Relaxed structures: amorphous Ag15Ge9Te56S20

A learned potential made each cell by melting and quenching, and DFT then relaxed it at 0 K.

A cell of the glass, with its volume free (Ag14Ge9S20Te55), relaxed in r2SCAN+rVV10:
98
Lattice="14.2745 0 0 0 14.2745 0 0 0 14.2745" pbc="T T T"
Te 0.145 5.778 0.125
S 10.422 11.148 0.171
Ag 7.355 1.988 0.405
Te 6.905 11.767 0.722
Te 2.546 12.994 1.042
Te 0.778 1.773 1.326
Te 5.256 3.553 1.304
Te 11.303 2.955 1.468
Te 10.694 7.378 1.558
Te 3.878 10.403 1.682
Te 3.385 6.283 1.899
Te 5.658 7.783 1.913
Ge 10.392 9.947 1.956
Te 12.734 0.575 2.231
Te 1.637 8.486 2.276
Ag 13.193 4.671 2.483
Ag 5.156 13.176 2.508
S 9.034 13.524 2.763
Ag 9.047 3.349 2.928
S 8.405 9.813 3.028
Te 0.623 12.432 3.086
S 7.465 5.195 3.344
Te 5.274 1.561 3.414
S 11.881 10.783 3.454
Te 13.047 7.245 3.696
Te 2.09 2.339 3.797
Ge 8.206 11.825 4.032
Te 8.197 1.004 4.2
S 6.112 11.952 4.608
Ge 1.388 14.137 4.889
Te 13.99 3.685 5.026
Te 3.198 9.2 5.127
Ge 6.781 5.109 5.412
Te 10.703 7.474 5.401
Ge 11.072 10.182 5.484
S 4.579 5.461 5.564
Te 10.764 0.993 5.722
Te 10.829 3.72 5.677
Te 0.487 6.323 5.769
S 9.516 11.769 5.902
Te 6.662 9.097 6.01
Te 0.63 9.914 6.132
S 14.039 0.142 6.243
Te 3.353 12.837 6.416
S 7.304 3.193 6.463
Te 5.065 0.779 6.6
S 2.845 2.506 6.699
Te 7.938 6.853 7.085
S 7.088 13.589 7.071
S 12.325 10.479 7.265
Ge 3.99 4.282 7.415
Ag 12.482 6.865 7.525
Te 4.235 9.019 7.738
Ag 7.734 10.915 7.817
Ag 1.193 1.16 8.113
Te 12.044 4.095 8.241
Ag 10.304 0.132 8.324
S 2.441 13.057 8.545
S 2.603 5.537 8.612
Te 6.237 3.485 8.7
Te 1.446 9.209 8.759
Te 12.591 13.056 9.024
Ag 4.533 11.506 9.118
Te 7.739 0.286 9.228
Te 9.947 9.74 9.34
Ag 6.521 6.171 9.542
Te 9.738 4.763 9.587
Te 13.468 1.285 10.025
Te 13.457 7.523 10.095
Ge 4.067 6.332 10.283
Te 7.162 11.96 10.314
Te 7.469 8.762 10.433
Ag 10.168 12.369 10.436
Te 0.134 4.78 10.539
S 2.688 2.08 10.605
S 3.078 8.267 10.949
Te 10.015 2.368 11.409
S 6.006 2.875 11.64
Te 13.403 11.181 11.562
Te 4.018 10.94 11.839
Te 11.175 7.195 11.913
Te 1.077 0.627 12.039
Ge 3.862 3.197 12.121
Ag 10.809 10.012 12.224
S 3.366 5.347 12.271
Te 6.878 5.276 12.465
Ag 1.34 7.775 12.591
Te 4.123 13.609 12.646
Te 12.971 4.017 12.749
Te 10.319 14 12.788
Te 7.718 8.114 13.098
Te 6.952 13.926 13.314
Te 13.029 13.302 13.412
Te 9.082 3.882 13.64
Ag 5.443 9.531 13.847
Ge 12.583 7.71 14.026
Te 14.243 9.781 13.951
S 3.564 2.372 14.213

A cell of the glass, with its volume free (Ag16Ge9S20Te57), relaxed in r2SCAN+rVV10:
102
Lattice="14.4221 0 0 0 14.4221 0 0 0 14.4221" pbc="T T T"
Te 10.91 11.533 0.127
Te 7.389 8.716 0.348
Te 6.936 11.518 0.318
Ag 1.2 6.509 0.673
Te 5.179 4.782 0.786
Te 9.074 1.508 0.859
Ag 11.759 13.986 0.985
Te 4.46 2.138 1.127
Te 2.818 8.772 1.354
Te 3.005 12.952 1.449
Ag 6.587 0.356 1.604
Ag 8.996 13.102 1.593
Ag 12.185 3.845 1.732
Te 9.576 5.277 1.707
Te 0.511 2.769 1.849
S 10.737 8.362 1.879
Te 13.119 11.356 1.901
S 7.98 3.453 1.955
S 5.093 12.975 2.686
Te 11.218 1.433 2.84
Te 7.209 6.974 2.776
Te 12.963 8.164 2.789
Te 1.137 0.022 3.1
Te 2.135 4.713 3.149
Te 4.876 8.554 3.51
Ag 5.187 2.55 3.763
Te 7.75 10.696 3.768
Ge 10.088 9.221 3.907
Te 1.681 11.558 3.865
Te 12.346 5.584 4.071
Te 11.823 11.276 4.446
Te 9.356 13.056 4.373
S 1.237 7.82 4.634
Te 7.201 0.785 4.744
S 13.476 1.411 4.661
Te 6.503 4.838 4.796
Ge 0.394 5.722 4.857
Ag 4.23 12.496 5.018
Te 2.887 2.037 5.349
Te 4.249 6.357 5.342
Te 9.924 7.2 5.703
Te 10.175 2.873 5.937
Ge 7.208 9.998 6.281
S 0.761 11.024 6.289
Te 13.216 14.161 6.32
Ge 0.657 8.873 6.54
Te 4.644 10.2 6.529
S 7.746 7.878 6.714
S 0.451 4.735 6.9
Te 3.253 14.263 6.996
Te 6.135 0.155 7.157
S 13.115 7.95 7.165
S 10.633 10.838 7.267
Te 10.709 0.63 7.41
Te 3.561 3.961 7.388
Te 10.841 4.85 7.82
Te 8.485 11.775 7.796
Te 6.14 3.089 8.199
Ge 0.091 6.544 8.205
S 1.91 7.858 8.153
Te 0.383 1.214 9.104
S 2.209 11.644 9.223
Te 5.199 9.078 9.4
Ag 10.535 9.725 9.446
Te 7.306 5.539 9.688
S 10.614 7.053 9.66
Ge 9.394 3.938 9.831
Te 8.523 1.465 9.874
Ag 7.702 10.077 9.865
S 5.521 13.002 10.003
Te 11.676 12.955 10.052
S 14.04 5.754 10.239
Ge 4.052 11.283 10.258
Te 12.64 2.721 10.351
Te 13.333 9.595 10.428
Ag 1.35 13.514 10.647
Te 4.279 1.91 10.704
Te 1.766 3.108 10.83
Ge 12.397 7.2 10.907
Te 1.541 8.931 11.491
Te 11.253 0.663 11.647
Te 4.016 7.12 11.607
S 10.58 4.058 11.681
Ag 6.76 8.042 11.832
Te 9.377 9.128 11.879
Ag 6.866 2.129 12.111
Ge 4.991 13.341 12.168
S 3.214 0.273 12.274
Ag 12.491 11.395 12.317
Te 8.422 11.769 12.331
Te 6.817 4.974 12.494
S 4.183 11.271 12.553
S 11.936 6.939 13.131
Te 0.494 12.547 13.203
S 6.697 14.23 13.234
Te 2.968 5.031 13.443
Ag 9.41 5.601 13.377
Te 13.678 0.513 13.592
Ag 1.191 2.689 13.568
Ag 4.775 8.56 13.865
Te 13.431 5.151 13.988
Te 0.48 9.017 14.013

A cell of the glass, with its volume free (Ag14Ge9S20Te55), relaxed in r2SCAN+rVV10:
98
Lattice="14.3513 0 0 0 14.3513 0 0 0 14.3513" pbc="T T T"
Te 8.965 9.241 0.075
Ag 14.094 4.469 0.584
Te 2.293 8.076 0.733
Ge 13.115 13.192 0.677
Te 7.288 13.047 0.816
Te 2.968 13.124 0.789
Te 7.045 6.467 1.108
S 11.247 12.086 1.286
Ag 4.119 10.649 1.416
S 10.432 4.926 1.562
Te 3.76 1.794 1.804
Ag 12.949 8.906 1.771
Te 7.229 1.686 1.931
Te 10.018 0.982 2.136
Te 14.29 2.207 2.212
Te 6.487 9.001 2.197
Te 0.021 6.572 2.358
Te 3.551 4.599 2.5
Te 0.394 13.417 2.739
Ag 11.667 3.115 2.814
S 10.648 8.521 2.754
Te 0.546 10.537 2.991
Ge 10.536 6.315 3.192
Te 3.906 8.296 3.239
Te 6.089 5.172 3.372
S 5.3 12.68 3.652
S 8.837 12.231 4.232
Ag 3.666 10.873 4.295
Ge 9.452 0.013 4.474
Te 3.35 0.839 4.458
Te 12.73 5.593 4.476
S 8.907 6.359 4.753
Te 1.092 2.448 4.911
Te 8.538 3.908 5.149
S 11.651 11.212 5.087
Ge 6.793 12.197 5.191
S 7.751 1.143 5.311
S 11.798 2.115 5.317
Ag 2.84 4.611 5.344
Te 1.418 7.054 5.25
Te 10.428 9.147 5.272
S 11.426 0.127 5.591
S 6.535 10.014 5.731
Te 13.977 10.692 5.678
Ag 13.012 7.876 6.099
Ge 5.523 7.155 6.529
Te 2.803 10.774 6.925
Te 10.57 3.503 7.026
Te 2.202 13.835 7.116
Te 5.04 4.514 7.15
Te 6.805 13.808 7.261
Te 3.018 7.894 7.352
Ge 7.051 9.849 7.929
Te 9.713 9.959 8.21
S 9.078 5.785 8.374
Te 13.02 1.784 8.613
S 12.57 7.27 8.56
S 6.236 7.923 8.642
Te 14.101 13.486 8.656
Te 0.749 3.561 8.873
Ge 10.433 7.537 8.949
Te 9.73 13.484 8.967
Te 0.41 10.412 9.092
Te 5.818 11.825 9.126
Ag 9.381 1.889 9.185
Te 3.725 0.336 9.342
S 4.145 4.688 9.425
S 6.788 2.125 9.812
Ag 12.983 5.176 9.9
Ge 9.156 5.397 10.608
Te 12.384 10.304 10.576
Ge 5.784 3.848 10.735
Te 11.908 13.072 10.774
Te 2.724 7.579 10.938
Ag 7.885 12.479 10.861
Te 10.825 3.485 10.999
Te 2.552 10.839 11.039
S 10.057 7.395 11.176
Te 0.487 2.432 11.471
Te 2.306 13.676 11.452
S 7.151 5.465 11.555
Ag 7.72 1.01 11.786
Te 7.689 9.771 11.961
S 4.634 7.706 12.363
Te 0.429 8.112 12.603
Te 13.169 5.904 12.725
Te 1.881 4.301 12.917
Te 5.075 10.324 12.903
Te 4.55 3.332 13.051
Te 9.1 13.469 13.148
Ag 10.283 1.879 13.287
Te 5.179 13.396 13.272
S 13.917 11.827 13.468
Te 12.933 1.167 13.859
Te 11.658 10.334 13.924
Te 7.835 3.017 14.004
Ag 1.807 10.723 13.983
Ag 4.419 5.986 14.244

A cell of the glass, with its volume free (Ag16Ge9S20Te57), relaxed in r2SCAN+rVV10:
102
Lattice="14.4362 0 0 0 14.4362 0 0 0 14.4362" pbc="T T T"
S 11.393 13.247 0.037
Te 5.821 6.634 0.06
Ge 9.858 4.274 0.167
S 9.57 6.463 0.246
Te 0.203 0.8 0.388
Ge 0.968 12.712 0.449
Te 1.333 9.137 0.616
Te 6.834 9.929 0.751
Te 7.812 2.736 0.918
Ag 11.579 1.049 0.984
Ag 2.977 5.834 1.401
S 2.991 12.662 1.511
Te 11.945 3.68 1.55
Te 13.837 10.865 1.641
Te 9.49 10.731 1.834
S 6.678 13.606 1.845
Ag 6.262 4.766 2.119
Te 3.928 1.783 2.25
S 1.935 7.789 2.539
S 3.973 4.096 2.941
Ag 14.115 0.027 2.998
Ag 9.739 8.143 3.022
Ge 8.303 12.659 3.076
Ag 0.029 6.145 3.188
Te 12.459 8.061 3.201
Te 9.974 0.235 3.258
Ag 11.592 5.397 3.691
Te 7.572 6.674 3.672
Te 11.964 12.822 3.717
S 5.147 9.993 4.218
Ag 2.557 9.675 4.277
Te 1.32 12.231 4.251
Te 0.992 3.914 4.44
S 4.662 13.528 4.523
Te 6.729 1.856 4.813
Te 13.424 2.029 4.75
Te 9.114 3.347 4.925
Ge 5.881 8.059 5.174
S 7.879 12.168 5.224
Te 3.78 6.481 5.371
Ge 5.672 11.82 5.53
Te 10.13 9.85 5.725
Te 2.611 14.215 5.899
Te 12.44 8.361 6.171
Te 14.123 11.132 6.192
Te 8.202 5.586 6.373
Te 11.653 5.39 6.504
Ag 12.268 13.065 6.47
Te 0.102 5.346 6.783
Te 10.052 0.101 6.98
Te 2.5 8.662 6.988
S 6.95 8.311 7.06
Te 14.294 0.64 7.174
S 3.239 2.88 7.273
Te 6.776 0.979 7.482
Ag 10.402 2.802 7.532
S 5.452 11.748 7.685
Te 4.445 5.035 8.119
Ag 3.2 12.893 8.244
Te 9.247 10.561 8.334
Ag 5.066 9.346 8.364
Ag 0.864 3.073 8.485
Ge 4.575 1.792 8.776
Te 1.512 10.779 8.892
Ag 2.31 6.643 9.008
Te 10.876 12.772 9.006
Te 8.452 4.162 9.101
Te 12.144 8.77 9.203
Te 12.458 3.008 9.414
Te 14.036 6.756 9.818
S 3.798 0.148 9.995
Te 9.905 6.312 9.983
Te 14.361 13.719 10.038
S 7.192 14.091 9.978
S 4.889 3.524 10.146
Te 5.878 7.095 10.177
Te 3.638 10.28 10.599
Ag 1.744 1.276 10.747
Te 7.315 11.291 10.874
Te 12.344 0.841 11.199
Te 1.518 3.914 11.2
Te 12.531 10.974 11.413
Te 8.349 0.986 11.459
Ge 11.805 4.767 11.507
Te 3.41 7.461 11.5
Te 7.78 6.62 12.387
Te 0.315 7.884 12.415
S 10.187 3.467 12.536
Ag 8.253 9.344 12.737
Te 9.03 12.381 12.736
Te 6.466 2.638 12.922
S 1.778 11.991 12.883
S 12.816 13.027 13.033
Te 13.952 3.947 13.12
S 5.243 13.222 13.139
Te 3.814 5.025 13.322
Te 11.045 9.489 13.273
Te 12.349 6.961 13.587
S 4.482 9.761 14.016
Ge 3.726 11.815 13.99
Te 2.79 1.8 14.208
Ge 6.906 12.418 14.393

A cell of the glass, with its volume free (Ag14Ge9S20Te55), relaxed in r2SCAN+rVV10:
98
Lattice="14.2089 0 0 0 14.2089 0 0 0 14.2089" pbc="T T T"
Te 5.403 13.226 0.075
Te 11.626 11.469 0.232
Te 7.731 11.143 0.49
Te 10.22 2.675 0.757
Te 10.761 8.818 1.021
Te 3.291 0.738 1.101
Te 0.203 10.446 1.099
S 13.189 5.329 1.248
Te 3.114 9.539 1.265
Te 7.013 8.329 1.423
Ag 14.191 7.664 1.554
Te 7.158 0.502 1.754
Te 1.788 3.408 1.939
Te 10.355 5.726 1.938
Ag 12.753 2.729 2.22
Te 7.516 5.484 2.255
Te 13.595 14.038 2.316
Te 10.959 13.182 2.473
Ge 4.351 11.61 2.733
S 3.892 6.524 3.139
Te 7.792 12.206 3.059
S 10.543 9.336 3.303
Te 4.004 4.179 3.481
S 2.168 11.986 3.527
Te 4.581 0.611 3.611
Ag 13.279 9.657 3.593
Ag 0.814 1.735 3.885
S 8.925 2.393 3.919
Te 7.926 9.162 3.876
Te 1.372 7.004 4.022
Ge 8.205 4.299 4.542
Ge 11.271 5.762 4.463
S 12.232 3.72 4.572
Ag 1.861 9.706 4.611
Te 4.85 9.598 4.727
S 13.511 11.679 5.13
Te 2.412 13.879 5.181
Te 12.922 7.507 5.433
Te 10.567 14.165 5.572
S 6.304 4.193 5.8
S 9.478 5.66 5.787
Te 2.119 4.323 5.94
S 13.676 1.398 6.074
Te 7.89 13.985 6.237
Te 6.11 6.552 6.423
Te 11.645 11.731 6.525
Te 5.251 11.553 6.619
Ge 12.694 3.32 6.807
Te 3.395 2.049 7.093
Ag 3.443 6.508 7.169
Te 1.971 8.866 7.308
Te 7.658 9.744 7.291
S 9.777 8.483 7.962
Te 13.693 0.178 8.297
Te 8 1.983 8.279
Te 11.176 1.546 8.536
Te 0.444 4.508 8.46
Ag 5.362 3.354 8.621
Te 3.481 10.611 8.881
S 10.896 5.32 9.116
Te 13.523 9.378 9.092
Ag 1.647 1.665 9.28
Te 6.624 6.148 9.25
Ge 9.319 6.809 9.355
Ag 5.58 8.78 9.386
Ge 7.987 11.185 9.445
S 9.677 12.708 9.42
Ag 13.053 6.646 9.522
S 6.282 12.675 9.625
Te 3.132 4.939 9.683
Ge 7.985 14.12 9.908
S 5.256 1.673 10.589
S 8.297 3.405 10.609
Ag 10.948 3.215 10.824
Te 12.575 13.043 10.888
Te 2.393 7.277 11.104
Te 11.626 10.289 11.115
Te 1.276 10.229 11.204
Te 2.991 0.551 11.468
Te 7.46 9.664 11.535
Te 13.884 3.43 11.688
Te 9.713 7.857 11.811
Ge 6.954 2.206 11.919
Ag 2.524 3.296 11.99
S 8.145 0.251 12.127
S 12.512 6.964 12.138
Ag 4.81 8.325 12.196
Te 0.665 13.112 12.439
Te 6.446 6.227 12.692
Te 10.988 0.762 13.011
Te 3.705 10.723 13.006
S 10.477 4.399 13.191
Ag 13.722 8.888 13.155
Ge 12.656 5.084 13.315
Te 4.47 4.518 13.731
Te 2.075 6.366 13.686
Te 13.652 1.312 13.912
S 6.571 2.898 13.942

A cell of the glass, with its volume free (Ag16Ge9S20Te57), relaxed in r2SCAN+rVV10:
102
Lattice="14.5203 0 0 0 14.5203 0 0 0 14.5203" pbc="T T T"
Te 14.04 12.079 0.015
Ag 8.925 14.015 0.104
Te 3.91 11.322 0.169
Te 10.602 9.989 0.343
Te 0.437 1.635 0.448
Te 1.128 6.35 0.381
Te 8.021 2.197 0.503
Ag 9.957 4.237 0.521
Ag 8.615 8.001 0.83
S 13.005 7.83 1.023
Te 2.877 2.644 1.623
Te 6.892 10.127 1.663
Ag 14.427 9.896 1.819
S 6.302 13.761 1.791
Te 12.351 4.002 1.851
Te 5.306 6.845 1.92
Te 0.685 13.777 1.917
Te 11.169 13.742 1.999
Ge 12.208 6.466 2.558
S 6.852 2.188 2.736
S 3.373 11.658 2.668
Ag 8.493 13.75 2.917
Te 9.623 6.638 2.999
S 8.923 10.894 3.054
Ge 4.911 13.129 3.321
Te 1.524 4.382 3.395
S 5.064 4.908 3.356
S 6.935 4.044 3.553
S 12.681 10.169 3.748
S 6.457 8.126 3.764
Ag 13.04 14.458 3.875
Te 1.79 8.788 4.051
S 3.884 0.247 4.52
S 13.358 6.533 4.522
Te 13.957 2.454 4.589
Ge 13.894 8.719 4.904
S 8.724 10.121 4.904
Te 9.981 3.395 4.992
S 5.791 12.06 5.15
Ag 3.366 10.736 5.357
Ag 2.633 6.611 5.538
Te 9.985 7.91 5.504
Te 13.127 12.241 5.48
Te 9.221 14.039 5.507
Ge 11.392 1.164 5.619
Te 3.047 3.895 5.738
Te 5.167 8.157 5.92
Ag 10.467 11.569 6.13
Ge 5.145 13.974 6.195
Te 11.304 5.162 6.582
Te 7.095 1.087 6.82
Te 1.104 1.872 6.827
Te 7.098 6.013 6.888
S 13.382 9.302 7.04
Te 1.753 12.096 7.26
Te 13.775 14.174 7.662
S 11.745 1.096 7.871
Te 9.02 3.838 7.942
Ag 9.237 9.443 7.862
Te 4.667 2.467 8.074
S 1.739 7.138 8.219
Te 6.628 10.308 8.208
Te 4.021 13.178 8.416
Ge 14.331 8.202 8.73
Te 3.546 8.79 8.652
Ge 5.938 4.621 8.79
Te 11.276 11.35 8.836
Te 9.443 13.449 9.256
S 12.945 6.56 9.39
Te 10.568 7.393 9.445
Ag 1.955 11.131 10.018
S 7.699 4.111 10.073
Ag 4.089 0.853 10.222
S 4.314 5.326 10.153
Te 7.234 12.104 10.304
S 14.478 9.684 10.36
Ge 4.869 7.444 10.546
Te 0.923 0.369 10.551
Te 7.385 8.25 10.609
Ge 10.02 9.768 10.708
Te 12.393 2.969 10.944
Te 0.844 4.556 10.884
Te 9.836 2.067 11.452
Te 4.159 11.344 11.657
Te 2.337 2.437 11.833
Te 10.607 13.953 12
Ag 1.396 12.849 12.37
Te 5.376 14.295 12.409
Ag 13.534 0.185 12.519
Te 0.791 7.987 12.544
Te 12.057 9.833 12.494
Te 10.183 5.598 12.666
Ag 12.58 7.106 12.913
Te 4.237 7.828 13.047
Te 6.058 2.494 13.109
Te 13.67 4.489 13.137
Te 7.694 6.711 13.107
Ag 1.471 10.293 13.848
Te 8.264 11.392 14.023
Te 3.602 5.231 14.076
Te 3.217 14.111 14.273
Te 11.716 1.021 14.476
